Relaxed surfaces of MgGa2SiN4 (Pmn21)

Miller indices refer to the conventional cell with roughly a = 6.3 Å, b = 5.5 Å, c = 5.1 Å. A slab's termination, or an adsorbate's site, needn't be the most stable one. Unless it was free, the lattice is the bulk crystal's, which may come from another functional.

A (101) slab (24 Ga, 12 Mg, 48 N and 12 Si atoms), relaxed in r2SCAN with the first 36 atoms held:
96
Lattice="8.1805 0 0 0 10.7741 0 0 0 26.2748" pbc="T T F"
Mg 0.9 0.862 11.145
Mg 4.99 4.525 11.145
Mg 0.9 6.249 11.145
Mg 4.99 9.912 11.145
N 4.521 1.061 11.735
N 0.431 4.326 11.735
N 4.521 6.448 11.735
N 0.431 9.713 11.735
Ga 6.275 1.778 12.116
Ga 2.185 3.609 12.116
Ga 6.275 7.165 12.116
Ga 2.185 8.996 12.116
N 1.941 1.767 12.69
N 6.031 3.62 12.69
N 1.941 7.154 12.69
N 6.031 9.007 12.69
Si 3.435 0.962 13.101
Si 7.525 4.425 13.101
Si 3.435 6.349 13.101
Si 7.525 9.812 13.101
N 7.22 0.728 13.485
N 3.13 4.659 13.485
N 7.22 6.115 13.485
N 3.13 10.046 13.485
Ga 0.586 1.778 14.097
Ga 4.676 3.609 14.097
Ga 0.586 7.165 14.097
Ga 4.676 8.996 14.097
N 4.172 1.767 14.464
N 0.081 3.62 14.464
N 4.172 7.154 14.464
N 0.081 9.007 14.464
Mg 5.912 0.862 15.13
Mg 1.822 4.525 15.13
Mg 5.912 6.249 15.13
Mg 1.822 9.912 15.13
Mg 7.824 4.101 7.537
Mg 3.734 6.673 7.537
N 7.523 1.765 7.696
N 3.629 4.628 7.74
N 7.719 6.146 7.74
N 3.433 9.009 7.696
Ga 1.059 1.706 8.352
Ga 5.009 3.6 8.359
Ga 0.918 7.174 8.359
Ga 5.149 9.068 8.352
N 5.002 1.806 8.741
N 0.912 8.969 8.741
N 1.113 3.596 8.79
N 5.204 7.178 8.79
Si 6.55 1.131 8.975
Si 2.459 9.643 8.975
Si 2.553 4.488 9.074
Si 6.643 6.286 9.074
N 2.19 0.619 9.401
N 6.28 10.155 9.401
N 6.319 4.575 9.457
N 2.228 6.199 9.457
Ga 3.694 1.711 10.075
Ga 7.784 9.063 10.075
Ga 7.862 3.555 10.159
Ga 3.771 7.219 10.159
N 7.334 1.739 10.494
N 3.262 3.63 10.472
N 7.352 7.144 10.472
N 3.243 9.035 10.494
N 1.364 1.032 15.713
N 5.454 9.742 15.713
N 5.396 4.279 15.781
N 1.306 6.495 15.781
Ga 3.097 1.746 16.054
Ga 7.18 3.683 16.095
Ga 3.09 7.092 16.095
Ga 7.187 9.028 16.054
N 7.067 1.786 16.694
N 2.778 3.59 16.66
N 6.868 7.184 16.66
N 2.976 8.988 16.694
Si 0.389 0.983 17.185
Si 4.283 4.347 17.194
Si 0.193 6.427 17.194
Si 4.479 9.791 17.185
N 4.159 0.71 17.503
N 8.063 4.746 17.461
N 3.973 6.028 17.461
N 0.069 10.064 17.503
Ga 5.625 1.95 17.843
Ga 1.218 3.568 17.83
Ga 5.308 7.206 17.83
Ga 1.535 8.824 17.843
N 1.177 1.825 18.47
N 5.268 8.949 18.47
N 4.701 3.353 18.551
N 0.611 7.421 18.551
Mg 3.161 1.937 18.815
Mg 7.251 8.837 18.815

A (100) slab (8 Ga, 4 Mg, 16 N and 4 Si atoms), relaxed in r2SCAN with the first 16 atoms held:
32
Lattice="5.0908 0 0 0 5.387 0 0 0 25.7022" pbc="T T F"
N 3.143 3.62 10.362
Ga 2.542 1.778 10.528
Ga 5.087 3.609 10.548
N 0.598 1.767 10.714
Si 5.081 0.962 12.139
N 3.335 1.061 12.139
Mg 2.582 4.525 12.139
N 0.48 4.659 12.139
N 0.598 1.767 13.563
Ga 2.542 1.778 13.75
Ga 5.087 3.609 13.73
N 3.143 3.62 13.916
N 3.025 0.728 15.34
Mg 0.036 0.862 15.34
N 0.79 4.326 15.34
Si 2.535 4.425 15.34
N 0.611 1.734 7.133
Ga 2.383 1.889 7.519
Ga 5.02 3.383 7.509
N 3.181 3.601 7.525
N 3.042 0.723 8.926
Mg 0.027 0.828 8.872
N 0.804 4.334 8.932
Si 2.55 4.427 8.914
N 3.14 3.622 16.78
Ga 2.559 1.783 16.968
Ga 5.083 3.604 16.981
N 0.622 1.79 17.146
Si 4.935 0.737 18.236
N 3.339 1.027 18.528
N 0.517 4.636 18.521
Mg 2.523 4.574 18.534

A (113) slab (28 Ga, 14 Mg, 56 N and 14 Si atoms), relaxed in r2SCAN with the first 42 atoms held:
112
Lattice="8.3681 0 0 2.0358 13.3737 0 0 0 25.1398" pbc="T T F"
N 4.438 9.596 10.646
Ga 3.38 7.966 10.667
Ga 6.006 0.657 10.923
N 1.487 8.354 11.03
N 5.235 2.425 11.053
Si 8.767 6.971 11.069
N 2.228 1.599 11.185
Mg 5.041 13.061 11.365
N 7.899 0.636 11.454
Ga 5.845 6.048 11.457
N 7.158 7.481 11.517
Ga 2.109 12.136 11.703
Mg 2.913 5.153 11.868
N 4.151 6.801 12.004
Si 7.555 11.208 12.078
N 6.983 12.857 12.056
Ga 8.28 4.154 12.236
N 0.97 5.784 12.215
Ga 4.574 10.218 12.493
Si 5.299 3.159 12.639
N 6.387 4.542 12.599
N 3.803 11.987 12.622
N 9.164 11.161 12.755
Mg 1.573 9.249 12.934
Ga 2.377 2.236 13.026
N 6.467 10.198 13.024
N 3.69 3.669 13.086
Ga 7.009 8.324 13.272
Mg 7.813 1.341 13.437
N 0.683 2.989 13.574
Si 4.087 7.396 13.647
N 3.516 9.045 13.625
Ga 4.812 0.342 13.806
N 5.87 1.973 13.784
Ga 1.106 6.406 14.062
N 2.919 0.73 14.168
N 8.703 8.175 14.191
Si 3.867 12.721 14.208
N 5.696 7.349 14.324
Mg 6.473 5.437 14.504
N 2.999 6.386 14.593
Ga 9.313 11.798 14.595
Mg 3.028 3.505 7.164
N 4.221 5.05 7.217
N 6.923 10.901 7.338
N 1.086 3.822 7.475
Si 7.528 9.426 7.688
Ga 8.282 2.49 7.77
N 6.446 2.543 7.926
N 3.815 10.119 7.876
Ga 4.556 8.484 7.982
N 6.418 8.159 8.125
N 9.076 9.076 8.104
Si 5.352 1.385 8.259
N 3.694 1.762 8.275
Mg 1.626 7.369 8.285
Ga 2.423 0.412 8.645
N 0.647 0.986 8.827
Si 4.127 5.498 8.819
Ga 6.983 6.499 8.762
Mg 9.799 12.739 8.808
N 3.533 7.154 8.901
Ga 6.774 11.718 8.997
N 7.862 13.351 9.046
Ga 1.157 4.461 9.272
N 8.719 6.229 9.445
Si 3.851 10.772 9.43
N 4.938 12.198 9.478
N 5.709 5.439 9.613
Mg 6.462 3.562 9.787
Ga 9.33 9.849 9.846
N 3.033 4.509 9.879
N 2.252 11.297 9.936
Ga 3.52 2.693 10.213
N 8.417 3.292 10.442
Mg 6.38 9.032 10.419
N 7.624 10.635 10.421
Si 0.598 1.649 10.524
N 2.252 13.204 14.632
Ga 3.479 4.528 14.846
Mg 6.409 10.903 14.92
N 7.602 12.485 15.084
Si 0.541 3.56 15.239
N 8.395 5.232 15.158
N 4.463 11.534 15.327
Ga 3.455 9.901 15.416
Ga 5.981 2.507 15.723
N 5.196 4.308 15.743
N 9.91 10.242 15.75
Si 8.822 8.835 15.823
N 2.167 3.587 15.914
N 7.84 2.517 16.079
Mg 2.944 1.735 16.221
Ga 5.914 7.879 16.16
N 7.179 9.358 16.187
Ga 8.342 0.716 16.546
N 4.858 1.274 16.634
Si 7.516 13.062 16.773
N 4.45 9.001 16.902
Ga 8.363 6.109 16.984
N 9.393 7.736 16.972
Ga 4.657 12.533 17.026
Si 5.132 5.334 17.092
N 6.448 6.37 17.231
Mg 3.005 7.485 17.202
N 1.662 0.608 17.341
Ga 5.976 10.148 17.421
N 9.08 12.977 17.42
Ga 2.045 4.731 17.486
Mg 9.668 11.159 17.513
N 6.334 11.949 17.618
N 3.673 5.653 17.801

A (012) slab (20 Ga, 10 Mg, 40 N and 10 Si atoms), relaxed in r2SCAN with the first 29 atoms held:
80
Lattice="6.4035 0 0 0 11.9163 0 0 0 25.8271" pbc="T T F"
N 0 0.634 10.969
Ga 1.591 11.395 10.981
Ga 4.813 11.395 10.981
N 3.202 0.466 11.391
N 1.777 5.703 11.52
N 4.626 5.703 11.52
Ga 1.611 3.781 11.763
Ga 4.793 3.781 11.763
Si 0 8.998 12.106
Mg 3.202 8.928 12.19
N 1.425 9.986 12.311
N 4.979 9.986 12.311
N 3.202 3.039 12.648
N 0 3.471 12.787
Si 3.202 1.301 12.927
Mg 0 1.411 12.927
Ga 1.591 6.524 13.282
Ga 4.813 6.524 13.282
N 0 7.679 13.271
N 3.202 7.511 13.693
N 1.777 0.832 13.821
N 4.626 0.832 13.821
Ga 1.611 10.827 14.064
Ga 4.793 10.827 14.064
Si 0 4.128 14.407
Mg 3.202 4.057 14.491
N 1.425 5.116 14.612
N 4.979 5.116 14.612
N 3.202 10.084 14.95
Ga 1.72 2.044 7.532
Mg 3.209 6.9 7.738
N 4.968 7.742 7.737
N 1.455 7.752 7.717
Si 0.014 6.984 7.85
N 3.161 0.916 8.035
N 0.099 1.362 8.152
Mg 6.347 11.352 8.379
Ga 1.672 4.258 8.555
N 0.058 5.41 8.557
Si 3.144 11.308 8.601
Ga 4.895 4.47 8.97
N 3.225 5.331 9.054
N 1.723 10.557 9.143
N 4.589 10.584 9.14
Ga 1.606 8.656 9.421
Ga 4.777 8.667 9.421
Si 0.038 1.941 9.748
Mg 3.252 1.921 9.913
N 5.009 2.941 10.01
N 1.447 2.957 10.025
N 3.193 7.914 10.306
N 6.391 8.367 10.45
Si 3.188 6.183 10.641
Mg 0.024 6.338 10.761
N 6.389 10.494 15.047
Si 3.211 8.336 15.236
Mg 0.013 8.424 15.29
Ga 4.842 1.682 15.532
N 6.401 2.801 15.549
Ga 1.569 1.66 15.67
N 3.234 2.582 15.972
N 1.796 7.849 16.098
N 4.634 7.856 16.09
Ga 1.607 5.925 16.45
Ga 4.851 5.946 16.469
Si 0.061 11.113 16.711
N 1.42 0.198 16.846
N 4.988 0.166 16.912
Mg 3.147 11.116 16.924
N 3.228 5.138 17.101
N 0.033 5.758 17.419
Si 3.216 3.465 17.507
Ga 1.677 8.851 17.746
Ga 4.76 8.871 17.726
Mg 0.022 3.805 17.797
N 0.02 9.736 17.769
N 1.764 2.955 18.242
Ga 4.916 1.353 18.28
N 3.22 9.617 18.336
N 4.653 3.071 18.452

A (001) slab (12 Ga, 6 Mg, 24 N and 6 Si atoms), relaxed in r2SCAN with the first 24 atoms held:
48
Lattice="5.387 0 0 0 6.4035 0 0 0 29.4003" pbc="T T F"
Mg 0.862 0 11.497
Ga 3.609 1.611 11.458
Si 0.962 3.202 11.451
Ga 3.609 4.793 11.458
N 4.659 3.202 11.941
N 1.767 1.777 12.059
N 1.767 4.626 12.059
N 4.326 0 12.251
Si 4.425 0 13.996
Ga 1.778 1.591 14.003
Mg 4.525 3.202 14.043
Ga 1.778 4.813 14.003
N 0.728 0 14.486
N 3.62 1.425 14.604
N 3.62 4.979 14.604
N 1.061 3.202 14.796
Ga 3.609 1.611 16.548
Si 0.962 3.202 16.542
Ga 3.609 4.793 16.548
Mg 0.862 0 16.588
N 4.659 3.202 17.032
N 1.767 1.777 17.149
N 1.767 4.626 17.149
N 4.326 0 17.342
N 2.796 0 7.699
Ga 1.8 1.397 8.797
Ga 1.8 5.006 8.797
Si 4.119 0 8.906
Mg 4.514 3.202 9.197
N 0.484 0 9.288
N 3.58 1.498 9.605
N 1.1 3.202 9.556
N 3.58 4.906 9.605
Si 4.428 0 19.09
Ga 1.747 1.597 19.095
Mg 4.534 3.202 19.129
Ga 1.747 4.807 19.095
N 0.716 0 19.578
N 3.615 1.409 19.708
N 3.615 4.995 19.708
N 1.043 3.202 19.846
Ga 3.429 1.843 21.593
Si 0.939 3.202 21.648
Ga 3.429 4.561 21.593
Mg 1.029 0 21.658
N 4.626 3.202 22.037
N 1.702 1.756 22.166
N 1.702 4.647 22.166

A (013) slab (28 Ga, 14 Mg, 56 N and 14 Si atoms), relaxed in r2SCAN with the first 40 atoms held:
112
Lattice="6.4035 0 0 0 16.944 0 0 0 25.6698" pbc="T T F"
N 0 0.214 10.802
Si 3.202 5.747 11.214
Mg 0 5.856 11.228
N 3.202 7.507 11.173
N 3.202 16.934 11.197
N 0 7.917 11.369
Si 0 13.485 11.445
Mg 3.202 13.404 11.519
N 1.425 14.436 11.783
N 4.979 14.436 11.783
Ga 1.611 3.224 12.016
Ga 4.793 3.224 12.016
N 1.777 5.161 12.036
N 4.626 5.161 12.036
Ga 1.591 10.874 12.275
Ga 4.813 10.874 12.275
N 0 12.02 12.42
Si 3.202 0.609 12.833
Mg 0 0.718 12.847
N 3.202 2.368 12.792
N 3.202 11.796 12.816
N 0 2.779 12.988
Si 0 8.347 13.064
Mg 3.202 8.266 13.138
N 1.425 9.298 13.401
N 4.979 9.298 13.401
Ga 1.611 15.03 13.634
Ga 4.793 15.03 13.634
N 1.777 0.023 13.654
N 4.626 0.023 13.654
Ga 1.591 5.736 13.893
Ga 4.813 5.736 13.893
N 0 6.882 14.039
N 3.202 6.658 14.434
N 3.202 14.174 14.41
Si 3.202 12.415 14.451
Mg 0 12.524 14.465
N 0 14.584 14.606
Si 0 3.209 14.682
Mg 3.202 3.128 14.756
Ga 2.029 1.932 7.484
N 6.4 10.462 7.546
N 2.834 3.618 7.588
Ga 1.49 9.47 7.702
Ga 4.879 9.509 7.687
N 3.364 0.723 7.914
N 3.179 10.149 7.957
N 0.322 1.391 8.07
Mg 6.342 16.396 8.142
Si 3.227 16.117 8.328
Mg 3.178 6.733 8.386
N 4.94 7.706 8.421
Si 6.357 6.799 8.461
N 1.399 7.671 8.452
Ga 4.837 13.43 8.507
N 1.734 15.393 8.715
Ga 4.444 3.971 8.824
N 4.658 15.378 8.816
N 6.303 5.187 8.886
Ga 1.642 4.207 8.995
Ga 1.66 13.558 9.073
Si 3.185 10.875 9.547
N 3.212 12.623 9.516
N 3.185 5.209 9.611
Mg 6.386 11.061 9.576
Si 0.072 1.75 9.736
N 6.399 13.064 9.733
Mg 3.264 1.599 9.916
N 5.003 2.633 10.102
N 1.47 2.672 10.196
N 1.752 10.292 10.354
N 4.623 10.297 10.353
Ga 1.629 8.39 10.501
Ga 4.766 8.396 10.498
Ga 4.835 16.001 10.724
Ga 1.561 16.055 10.763
N 1.437 4.129 14.967
N 4.974 4.136 14.984
N 1.777 11.83 15.233
N 4.634 11.825 15.225
Ga 1.658 9.912 15.3
Ga 4.763 9.906 15.302
Ga 4.845 0.566 15.472
Ga 1.554 0.523 15.559
N 6.398 1.711 15.67
N 3.2 1.463 16.021
N 3.209 9.004 16.017
Si 3.213 7.223 16.1
Mg 0.014 7.355 16.213
N 0.012 9.4 16.176
Si 0.065 14.949 16.354
Mg 3.085 14.882 16.364
N 4.942 15.88 16.55
N 1.402 15.972 16.642
N 1.783 6.642 16.807
N 4.646 6.671 16.828
Ga 1.613 4.777 16.945
Ga 4.864 4.825 16.983
N 0.018 13.488 17.221
Ga 1.63 12.475 17.349
Ga 4.808 12.469 17.277
Si 3.519 2.253 17.494
N 3.222 3.858 17.554
N 3.234 13.382 17.602
N 0.041 4.117 17.724
Si 0.013 10.218 17.678
Mg 6.311 2.185 17.755
Mg 3.216 9.833 17.954
N 1.481 10.748 18.182
N 4.946 10.756 18.163
Ga 4.473 16.566 18.175
N 4.541 1.406 18.548

A (012) slab (20 Ga, 10 Mg, 40 N and 10 Si atoms), relaxed in r2SCAN with the first 29 atoms held:
80
Lattice="6.4035 0 0 0 11.9163 0 0 0 25.4897" pbc="T T F"
Ga 1.611 1.606 10.877
Ga 4.793 1.606 10.877
Si 0 6.824 11.22
Mg 3.202 6.753 11.304
N 1.425 7.811 11.425
N 4.979 7.811 11.425
N 3.202 0.864 11.763
N 0 1.296 11.901
Si 3.202 11.042 12.042
Mg 0 11.152 12.041
Ga 1.591 4.349 12.397
Ga 4.813 4.349 12.397
N 0 5.505 12.385
N 3.202 5.337 12.807
N 1.777 10.574 12.936
N 4.626 10.574 12.936
Ga 1.611 8.652 13.179
Ga 4.793 8.652 13.179
Si 0 1.953 13.522
Mg 3.202 1.882 13.606
N 1.425 2.941 13.727
N 4.979 2.941 13.727
N 3.202 7.909 14.064
N 0 8.342 14.203
Si 3.202 6.172 14.343
Mg 0 6.281 14.343
N 0 0.634 14.687
Ga 1.591 11.395 14.698
Ga 4.813 11.395 14.698
N 3.202 10.615 7.105
N 0 11.222 7.209
Mg 0 9.306 7.429
Si 3.202 9.115 7.679
N 0 3.354 7.768
Ga 1.503 2.338 7.996
Ga 4.901 2.338 7.996
N 3.202 3.118 8.179
N 1.741 8.347 8.206
N 4.663 8.347 8.206
Ga 1.651 6.6 8.806
Ga 4.753 6.6 8.806
Mg 3.202 11.698 8.79
Si 0 11.757 8.805
N 1.438 0.787 9.125
N 4.966 0.787 9.125
N 3.202 5.729 9.403
N 0 6.155 9.566
Si 3.202 3.937 9.695
Mg 0 4.093 9.697
N 0 10.387 10.037
Ga 1.564 9.296 10.156
Ga 4.84 9.296 10.156
N 3.202 10.223 10.448
N 1.774 3.555 10.598
N 4.63 3.555 10.598
N 3.202 0.442 15.042
N 1.774 5.686 15.195
N 4.63 5.686 15.195
Ga 1.651 3.785 15.493
Ga 4.752 3.785 15.493
Si 0 8.926 15.861
Mg 3.202 8.949 15.936
N 1.42 9.959 16.016
N 4.983 9.959 16.016
N 3.202 2.978 16.346
N 0 3.447 16.451
Si 3.202 1.219 16.651
Mg 0 1.465 16.73
N 0 7.587 16.912
Ga 1.604 6.572 17.121
Ga 4.8 6.572 17.121
N 3.202 7.49 17.252
N 1.771 0.795 17.484
N 4.632 0.795 17.484
Ga 1.204 10.988 17.665
Ga 5.199 10.988 17.665
Si 0 4.429 17.845
Mg 3.202 4.063 18.15
N 1.473 5.018 18.263
N 4.931 5.018 18.263

A (112) slab (20 Ga, 10 Mg, 40 N and 10 Si atoms), relaxed in r2SCAN with the first 29 atoms held:
80
Lattice="8.3681 0 0 -1.4321 9.6897 0 0 0 24.9763" pbc="T T F"
Ga 3.541 2.814 10.749
N 1.487 8.662 10.697
N 0.048 3.583 10.981
Si 0.399 7.304 10.96
Si 0.619 1.958 11.269
N 7.158 7.88 11.319
Ga 5.845 6.456 11.492
N 5.235 2.815 11.68
Ga 6.006 1.049 11.838
N 2.228 2.022 11.944
N 4.151 7.288 11.91
Mg 2.913 5.64 12.042
N 0.97 6.319 12.283
Mg 3.005 0.164 12.432
N 7.899 1.115 12.366
Ga -0.088 4.713 12.568
N 6.387 5.155 12.863
Ga 7.009 8.996 12.915
N 4.948 0.075 13.146
Si 5.299 3.797 13.126
Si 4.087 8.141 13.435
N 3.69 4.372 13.485
Ga 2.377 2.948 13.657
N 0.335 8.998 13.846
Ga 1.106 7.231 14.004
N 0.683 3.78 14.076
N 5.696 8.204 14.11
Mg 7.813 2.132 14.208
N 5.87 2.811 14.448
Ga 6.066 4.246 7.466
N 4.242 4.603 7.59
N 2.038 9.14 7.738
N 3.276 9.533 7.655
Mg 2.924 3.181 7.781
Ga 4.665 8.048 7.805
N 1.018 3.623 7.926
N 6.454 8.056 8.018
Mg 1.624 7.156 8.139
Ga -0.067 2.268 8.424
N 6.408 2.409 8.409
Ga 6.983 6.297 8.518
Si 5.258 1.186 8.837
N 3.49 7.006 8.859
Si 4.103 5.389 9.099
N 3.704 1.81 9.152
Ga 2.475 0.356 9.335
N 0.338 6.345 9.464
Ga 1.11 4.542 9.608
N 0.714 1.06 9.719
N 5.693 5.496 9.831
Mg 6.435 9.109 9.802
N 5.866 0.127 10.077
N 2.987 4.612 10.211
Mg 6.469 3.689 10.332
Ga 3.372 8.194 10.435
N 3 7.299 14.529
Mg 6.487 6.324 14.582
Ga 4.79 1.21 14.726
N 2.923 1.641 15.042
Ga 3.47 5.477 15.141
Si 1.881 0.259 15.335
N 0.067 6.229 15.315
Si 0.674 4.607 15.636
N 0.242 0.844 15.658
Ga 5.869 9.087 15.836
N 5.249 5.483 15.992
N 5.578 0.202 16.244
Ga 6.015 3.779 16.236
N 2.237 4.598 16.245
Mg 2.84 8.244 16.548
N 0.991 8.98 16.616
Mg 3.117 2.917 16.721
N -0.462 3.767 16.661
Ga -0.139 7.543 16.691
Ga -0.283 1.982 17.099
N 6.45 7.776 17.131
Si 5.149 6.693 17.206
Si 5.826 1.355 17.455
N 4.933 2.721 17.481
N 3.737 7.095 17.878

A (103) slab (28 Ga, 14 Mg, 56 N and 14 Si atoms), relaxed in r2SCAN with the first 42 atoms held:
112
Lattice="5.387 0 0 0 19.8735 0 0 0 25.5154" pbc="T T F"
Si 0.962 3.097 10.842
N 1.061 9.734 10.795
Si 4.425 13.034 10.842
N 4.326 19.671 10.795
N 1.767 1.565 11.064
N 3.62 11.501 11.064
N 4.659 2.972 11.315
Ga 3.609 4.634 11.256
N 0.728 12.909 11.315
Ga 1.778 14.57 11.256
Mg 0.862 6.181 11.707
Mg 4.525 16.117 11.707
N 1.767 4.319 11.794
N 3.62 14.256 11.794
Ga 3.609 7.748 12.081
Ga 1.778 17.684 12.081
N 4.326 5.987 12.435
N 1.061 15.924 12.435
Si 0.962 9.287 12.482
Si 4.425 19.224 12.482
N 1.767 7.754 12.705
N 3.62 17.691 12.705
Ga 1.778 0.887 12.896
Ga 3.609 10.823 12.896
N 4.659 9.162 12.956
N 0.728 19.099 12.956
Mg 4.525 2.434 13.347
Mg 0.862 12.37 13.347
N 3.62 0.572 13.434
N 1.767 10.509 13.434
Ga 1.778 4.001 13.721
Ga 3.609 13.938 13.721
N 1.061 2.241 14.075
Si 4.425 5.54 14.122
N 4.326 12.177 14.075
Si 0.962 15.477 14.122
N 3.62 4.007 14.345
N 1.767 13.944 14.345
Ga 1.778 7.076 14.536
Ga 3.609 17.013 14.536
N 0.728 5.415 14.596
N 4.659 15.352 14.596
Ga 3.68 8.851 7.436
Ga 1.707 18.788 7.436
N 4.248 7.159 7.454
N 1.139 17.096 7.454
Ga 1.779 2.257 7.771
N 1.853 9.131 7.802
Ga 3.608 12.193 7.771
N 3.534 19.068 7.802
Si 4.426 0.562 7.946
Si 0.961 10.499 7.946
N 0.728 0.533 7.989
N 4.659 10.469 7.989
Mg 4.548 3.753 8.443
Mg 0.839 13.69 8.443
N 3.639 1.954 8.475
N 1.748 11.891 8.475
N 1.061 3.562 9.119
Ga 1.81 5.302 9.068
Si 4.423 6.839 9.079
N 4.326 13.499 9.119
Ga 3.577 15.239 9.068
Si 0.964 16.776 9.079
N 3.65 5.273 9.402
N 1.737 15.209 9.402
Ga 1.778 8.334 9.606
Ga 3.609 18.271 9.606
N 0.727 6.702 9.661
N 4.66 16.639 9.661
N 3.622 8.031 10.13
N 1.765 17.968 10.13
Mg 4.491 9.892 10.171
Mg 0.896 19.829 10.171
Ga 3.601 1.57 10.506
Ga 1.787 11.507 10.506
N 3.625 6.772 15.03
Mg 4.537 8.593 15.005
N 1.762 16.708 15.03
Mg 0.85 18.53 15.005
Ga 3.641 0.266 15.353
Ga 1.746 10.202 15.353
N 1.068 8.464 15.653
N 4.319 18.401 15.653
Si 1.002 1.814 15.831
Si 4.385 11.75 15.831
N 1.768 0.245 15.971
N 3.619 10.182 15.971
N 4.677 1.718 16.208
Ga 3.673 3.443 16.159
N 0.71 11.655 16.208
Ga 1.714 13.38 16.159
N 1.946 2.864 16.843
N 3.441 12.801 16.843
Mg 1.057 4.771 17.008
Mg 4.33 14.708 17.008
Ga 3.739 6.391 17.089
Ga 1.648 16.328 17.089
N 4.473 4.696 17.264
N 0.914 14.633 17.264
Si 1.059 8.081 17.4
Si 4.328 18.017 17.4
N 1.897 6.582 17.48
N 3.49 16.518 17.48
Ga 3.581 9.171 17.666
Ga 1.806 19.108 17.666
Mg 3.412 1.46 17.811
N 4.795 7.851 17.815
Mg 1.975 11.397 17.811
N 0.592 17.788 17.815
N 1.848 9.419 18.215
N 3.539 19.356 18.215
